Relaxed point defects in Ni7Pt (Fm-3m)

Each is one defect in a periodic cell, named by the atoms that it adds and removes. Nearby atoms may have rearranged, and its site needn't be the most stable one. Unless it was free, the lattice is the bulk crystal's, which may come from another functional.

One interstitial H atom (HNi56Pt8, net moment 45 μB), relaxed in r2SCAN with the lattice free:
65
Lattice="7.1269 0 -7.1269 -7.1269 -7.1269 0 0 7.1269 -7.1269" pbc="T T T"
Ni 1.789 1.773 -14.22
Ni 0.005 1.774 -12.467
Ni 1.788 3.558 -12.467
Ni 3.574 5.337 -12.47
Ni 5.353 7.116 -12.47
Pt 0.009 -0.007 -10.686
Ni -1.772 1.774 -10.691
Ni 1.789 1.773 -10.689
Ni 0.008 3.554 -10.687
Pt 3.569 3.553 -10.686
Ni 1.788 5.335 -10.691
Ni 5.353 5.337 -10.691
Ni 3.579 7.11 -10.696
Ni -1.776 -3.569 -8.905
Ni 1.789 -3.54 -8.906
Ni -3.553 -1.792 -8.905
Ni 0.005 -1.788 -8.905
Ni -1.772 -0.011 -8.905
Ni 1.789 -0.009 -8.906
Ni -3.524 1.773 -8.906
Ni 0.007 1.773 -8.906
Ni 3.572 1.773 -8.906
Ni 7.103 1.773 -8.906
Ni -1.772 3.558 -8.907
Ni 1.789 3.556 -8.906
Ni 0.005 5.335 -8.907
Ni 1.789 7.087 -8.906
Ni -1.776 -5.353 -7.121
Pt 0 -3.564 -7.117
Ni -5.337 -1.792 -7.121
Ni -1.774 -1.79 -7.126
Ni 1.788 -1.788 -7.121
Pt -3.548 -0.016 -7.117
Ni 0.008 -0.008 -7.125
Pt 3.569 -0.007 -7.126
Ni -1.772 1.772 -7.121
Ni 1.789 1.773 -7.124
Ni -3.548 3.563 -7.116
Pt 0.009 3.553 -7.126
Ni 3.57 3.554 -7.125
Ni -1.774 5.337 -7.122
Ni -0.001 7.11 -7.116
Ni -3.553 -5.353 -5.345
Ni -5.337 -3.569 -5.345
Ni -1.774 -3.573 -5.343
Ni -3.557 -1.79 -5.343
Ni 0.009 -1.79 -5.343
Ni -5.337 -0.011 -5.341
Ni -1.774 -0.007 -5.343
Ni 1.788 -0.011 -5.345
Ni -3.553 1.772 -5.341
Ni 0.005 1.772 -5.345
Ni -1.774 3.558 -5.343
Ni 0.005 5.337 -5.343
Pt -3.548 -3.564 -3.569
Ni -5.337 -1.788 -3.564
Ni -1.774 -1.79 -3.56
Ni -3.557 -0.008 -3.56
Pt 0 -0.016 -3.569
Ni -1.776 1.772 -3.564
Ni 1.789 1.773 -3.593
Ni -0.001 3.563 -3.569
H -5.338 -5.354 -1.779
Ni -3.553 -1.788 -1.78
Ni -1.776 -0.011 -1.78
